Relaxed surfaces of Rb3Sc7Lu2Te12 (C2/m)

Miller indices refer to the conventional cell with roughly a = 7.4 Å, b = 12.8 Å, c = 15.3 Å, beta = 99.3°. A slab's termination, or an adsorbate's site, needn't be the most stable one. Unless it was free, the lattice is the bulk crystal's, which may come from another functional.

A (001) slab with Lu2Rb2Sc7Te12 beyond the crystal's formula (4 Lu, 5 Rb, 14 Sc and 24 Te atoms), relaxed in r2SCAN+rVV10:
47
Lattice="7.4191 0 0 3.7085 6.4257 0 0 0 46.0839" pbc="T T F"
Rb 3.743 6.367 8.214
Te 2.554 0.062 10.531
Te 6.196 2.118 10.532
Te 9.798 4.245 10.531
Lu 4.936 4.3 12.027
Sc 1.229 2.123 12.111
Sc 8.674 6.423 12.111
Te 7.415 0.008 13.861
Te 3.706 2.132 13.852
Te 7.429 4.282 13.852
Sc 1.239 2.143 15.505
Sc 4.948 4.28 15.501
Sc 8.652 6.424 15.505
Te 2.478 0.008 17.148
Te 6.189 2.13 17.148
Te 9.882 4.284 17.148
Sc 1.24 2.144 18.844
Sc 8.651 6.424 18.844
Lu 4.949 4.278 18.925
Te 7.391 0.049 20.455
Te 3.681 2.09 20.469
Te 7.477 4.282 20.469
Rb 6.183 2.14 23.042
Rb 2.505 4.3 23.042
Rb 6.151 6.406 23.042
Te 1.267 2.19 25.615
Te 4.976 4.231 25.629
Te 8.598 6.423 25.615
Lu 7.418 0.002 27.159
Sc 3.708 2.136 27.24
Sc 7.424 4.282 27.24
Te 6.177 2.151 28.936
Te 2.47 4.272 28.936
Te 6.193 6.422 28.936
Sc 0 0.001 30.582
Sc 3.709 2.137 30.579
Sc 7.423 4.282 30.579
Te 1.242 2.148 32.232
Te 4.952 4.272 32.223
Te 8.646 6.424 32.232
Sc 3.719 2.157 33.973
Sc 7.401 4.283 33.973
Lu 3.72 6.406 34.057
Te 2.569 0.035 35.553
Te 6.17 2.163 35.552
Te 9.813 4.218 35.553
Rb 4.914 4.339 37.87

A (001) slab (4 Lu, 6 Rb, 14 Sc and 24 Te atoms), relaxed in r2SCAN+rVV10:
48
Lattice="7.4191 0 0 0.002 12.8514 0 0 0 30.9919" pbc="T T F"
Rb 0.059 4.51 8.124
Rb 3.703 10.4 8.074
Rb 7.406 12.826 8.084
Te 4.869 0.044 10.482
Te 1.218 2.115 10.508
Te 4.984 4.281 10.511
Te 1.24 6.55 10.548
Te 1.277 10.682 10.537
Te 4.95 8.448 10.55
Lu 2.477 4.317 12.033
Lu 6.153 10.695 12.041
Sc 2.457 0 12.119
Sc 6.162 2.144 12.094
Sc 6.207 6.394 12.121
Sc 2.51 8.569 12.144
Te 7.405 0.009 13.829
Te 3.702 2.135 13.829
Te 7.413 4.273 13.846
Te 3.735 6.431 13.866
Te 0.017 8.559 13.858
Te 3.695 10.716 13.857
Sc 2.456 0.009 15.48
Sc 6.161 2.144 15.481
Sc 2.473 4.283 15.496
Sc 6.204 6.422 15.511
Sc 2.49 8.557 15.512
Sc 6.184 10.709 15.496
Te 4.929 0.007 17.134
Te 1.211 2.135 17.126
Te 4.953 4.293 17.146
Te 1.254 10.701 17.135
Te 1.245 6.431 17.162
Te 4.96 8.557 17.163
Sc 2.438 12.848 18.848
Sc 6.158 2.172 18.87
Sc 6.204 6.421 18.898
Sc 2.49 8.566 18.873
Lu 2.469 4.249 18.959
Lu 6.214 10.722 18.951
Te 7.415 0.118 20.442
Te 3.706 2.016 20.444
Te 7.381 4.284 20.481
Te 3.729 6.451 20.484
Te 0.078 8.521 20.51
Te 3.671 10.735 20.455
Rb 4.888 4.055 22.868
Rb 4.961 8.591 22.908
Rb 1.245 11.017 22.918

A (001) slab with Lu4Rb2Sc14Te24 beyond the crystal's formula (8 Lu, 8 Rb, 28 Sc and 48 Te atoms), relaxed in r2SCAN+rVV10:
92
Lattice="7.4191 0 0 0.002 12.8514 0 0 0 46.0839" pbc="T T F"
Rb 7.386 12.794 8.082
Te 4.872 0.062 10.517
Te 1.21 2.095 10.524
Te 5.038 4.276 10.483
Te 1.206 6.497 10.479
Te 4.912 8.5 10.482
Te 1.322 10.688 10.518
Lu 2.498 4.32 11.939
Sc 6.168 2.165 12.047
Sc 6.196 6.424 11.99
Sc 2.495 8.528 12.021
Lu 6.168 10.682 11.969
Sc 2.452 12.847 12.079
Te 7.408 0.004 13.837
Te 3.707 2.14 13.835
Te 0.002 4.289 13.829
Te 3.73 6.431 13.836
Te 0.013 8.553 13.832
Te 3.697 10.7 13.839
Sc 6.181 2.152 15.495
Sc 2.475 4.289 15.492
Sc 6.193 6.425 15.501
Sc 2.476 8.556 15.501
Sc 6.183 10.698 15.491
Sc 2.47 12.848 15.495
Te 4.942 0.009 17.134
Te 1.232 2.132 17.136
Te 4.958 4.287 17.14
Te 1.234 6.432 17.144
Te 4.943 8.554 17.142
Te 1.248 10.704 17.138
Sc 6.181 2.146 18.828
Sc 6.191 6.425 18.836
Sc 2.474 8.566 18.835
Sc 2.478 12.847 18.827
Lu 2.474 4.278 18.919
Lu 6.182 10.705 18.915
Te 0.03 0.051 20.444
Te 3.741 6.473 20.45
Te 3.74 2.086 20.456
Te 7.362 4.28 20.461
Te 0.031 8.518 20.463
Te 3.652 10.71 20.458
Rb 1.236 2.14 23.042
Rb 4.913 4.298 23.042
Rb 1.265 6.404 23.042
Rb 4.946 8.566 23.042
Rb 1.209 10.727 23.042
Rb 4.979 12.834 23.042
Te 2.529 0 25.623
Te 6.151 2.194 25.628
Te 2.442 4.229 25.64
Te 6.24 6.422 25.626
Te 2.442 8.613 25.621
Te 6.152 10.658 25.634
Lu 7.417 0.002 27.165
Lu 3.71 6.427 27.169
Sc 7.419 8.565 27.249
Sc 3.701 10.706 27.248
Sc 3.709 2.134 27.256
Sc 7.415 4.284 27.257
Te 1.24 2.148 28.947
Te 4.949 4.271 28.95
Te 1.225 6.428 28.946
Te 4.95 8.578 28.942
Te 1.239 10.7 28.939
Te 4.935 12.844 28.944
Sc 3.709 2.128 30.589
Sc 0.004 4.284 30.589
Sc 3.71 6.433 30.593
Sc 7.416 8.576 30.583
Sc 3.699 10.706 30.583
Sc 7.417 12.843 30.592
Te 6.184 2.14 32.249
Te 2.483 4.276 32.247
Te 6.196 6.432 32.245
Te 6.163 10.701 32.248
Te 2.461 8.579 32.252
Te 2.471 12.842 32.255
Sc 3.723 2.115 34.036
Sc 0.021 4.285 34.005
Lu 3.725 6.45 34.115
Sc 7.398 8.604 34.063
Sc 3.697 10.707 34.094
Lu 7.394 12.811 34.145
Te 4.853 0.004 35.601
Te 1.261 2.185 35.56
Te 5.019 4.218 35.567
Te 1.151 6.443 35.566
Te 4.981 8.632 35.601
Te 1.268 10.635 35.605
Rb 2.507 4.338 38.002

A (001) slab (4 Lu, 6 Rb, 14 Sc and 24 Te atoms), relaxed in r2SCAN+rVV10:
48
Lattice="7.4191 0 0 0.002 12.8514 0 0 0 30.9919" pbc="T T F"
Rb 3.579 2.642 8.031
Rb 3.628 10.214 8.009
Rb 7.395 12.812 8.044
Te 4.849 0.041 10.443
Te 1.179 2.115 10.533
Te 1.231 6.494 10.481
Te 1.272 10.679 10.534
Te 5.063 4.328 10.566
Te 4.956 8.449 10.568
Lu 2.482 4.336 12.019
Lu 6.147 10.704 12.031
Sc 2.447 0 12.117
Sc 6.145 2.136 12.112
Sc 6.272 6.422 12.115
Sc 2.483 8.516 12.101
Te 7.394 0.004 13.828
Te 3.691 2.129 13.828
Te 3.689 10.71 13.842
Te 0.002 4.272 13.852
Te 3.745 6.436 13.865
Te 0.027 8.57 13.862
Sc 2.448 0.004 15.478
Sc 6.15 2.142 15.477
Sc 2.473 4.283 15.496
Sc 6.215 6.424 15.515
Sc 2.498 8.561 15.513
Sc 6.184 10.709 15.496
Te 1.201 2.13 17.127
Te 4.944 4.294 17.14
Te 1.259 10.707 17.15
Te 4.921 12.847 17.13
Te 1.255 6.437 17.164
Te 4.972 8.561 17.164
Sc 2.464 0.05 18.891
Sc 6.094 2.144 18.877
Sc 6.22 6.43 18.88
Sc 2.499 8.566 18.875
Lu 2.464 4.23 18.973
Lu 6.22 10.713 18.961
Te 7.41 0.117 20.424
Te 7.302 4.238 20.426
Te 3.716 2.071 20.511
Te 3.768 6.45 20.459
Te 0.097 8.525 20.549
Te 3.676 10.738 20.458
Rb 4.973 8.605 22.948
Rb 1.367 5.924 22.961
Rb 1.32 11.204 22.983

A (001) slab with Rb beyond the crystal's formula (2 Lu, 4 Rb, 7 Sc and 12 Te atoms), relaxed in r2SCAN+rVV10:
25
Lattice="7.4191 0 0 3.7085 6.4257 0 0 0 30.9919" pbc="T T F"
Rb 3.743 2.168 8.075
Rb 3.742 6.402 8.075
Te 2.521 0.025 10.523
Te 6.23 2.116 10.524
Te 9.795 4.284 10.507
Sc 4.957 0.007 12.131
Sc 1.247 2.133 12.131
Lu 4.925 4.284 12.053
Te 7.427 4.283 13.843
Te 7.415 0.01 13.851
Te 3.705 2.131 13.851
Sc 8.656 2.146 15.496
Sc 4.946 4.283 15.496
Sc 8.655 6.42 15.496
Te 2.478 0.009 17.141
Te 6.187 2.13 17.141
Te 9.884 4.283 17.149
Sc 4.936 0.007 18.861
Sc 8.646 2.133 18.861
Lu 4.967 4.282 18.939
Te 7.373 0.024 20.468
Te 3.663 2.115 20.469
Te 7.516 4.282 20.484
Rb 6.15 2.164 22.917
Rb 6.149 6.398 22.917

A (001) slab with Rb4 beyond the crystal's formula (4 Lu, 10 Rb, 14 Sc and 24 Te atoms), relaxed in r2SCAN+rVV10:
52
Lattice="7.4191 0 0 0.002 12.8514 0 0 0 30.9919" pbc="T T F"
Rb 3.699 2.155 7.929
Rb 0.01 4.426 7.978
Rb 3.685 6.513 8.046
Rb 3.745 10.588 8.047
Rb 7.411 12.672 7.98
Te 4.912 0.038 10.507
Te 1.191 2.093 10.481
Te 4.989 4.288 10.51
Te 1.194 6.519 10.522
Te 1.295 10.675 10.531
Te 4.964 8.515 10.551
Lu 2.448 4.293 12.049
Sc 6.179 2.139 12.128
Sc 6.19 6.417 12.148
Sc 2.492 8.565 12.146
Lu 6.197 10.713 12.076
Sc 2.462 12.847 12.125
Te 0.008 0.016 13.85
Te 3.707 2.132 13.829
Te 7.401 4.272 13.846
Te 3.714 6.426 13.849
Te 0.012 8.559 13.861
Te 3.706 10.718 13.853
Sc 2.484 0.004 15.497
Sc 6.171 2.136 15.495
Sc 2.468 4.277 15.487
Sc 6.176 6.422 15.494
Sc 2.481 8.569 15.498
Sc 6.189 10.715 15.505
Te 1.228 2.124 17.142
Te 4.951 4.273 17.139
Te 1.226 6.432 17.131
Te 4.943 8.566 17.143
Te 1.256 10.719 17.146
Te 4.947 0.008 17.163
Sc 6.165 6.426 18.846
Sc 2.467 8.574 18.844
Sc 2.476 0.001 18.864
Sc 6.195 2.144 18.867
Lu 2.46 4.278 18.916
Lu 6.209 10.698 18.943
Te 3.692 6.477 20.441
Te 0.044 0.047 20.511
Te 3.743 2.102 20.484
Te 7.362 4.317 20.461
Te 0.044 8.472 20.47
Te 3.667 10.703 20.481
Rb 4.912 4.403 22.945
Rb 4.972 8.479 22.945
Rb 1.246 2.32 23.011
Rb 1.227 10.565 23.014
Rb 4.958 12.836 23.063
